Relaxed crystal structures

HgS (Fm-3m), relaxed in r2SCAN+rVV10:
{"group": "Fm-3m", "cell": {"a": 5.486}, "sites": [["Hg", "4a", 0, 0, 0], ["S", "4b", 0.5, 0.5, 0.5]]}
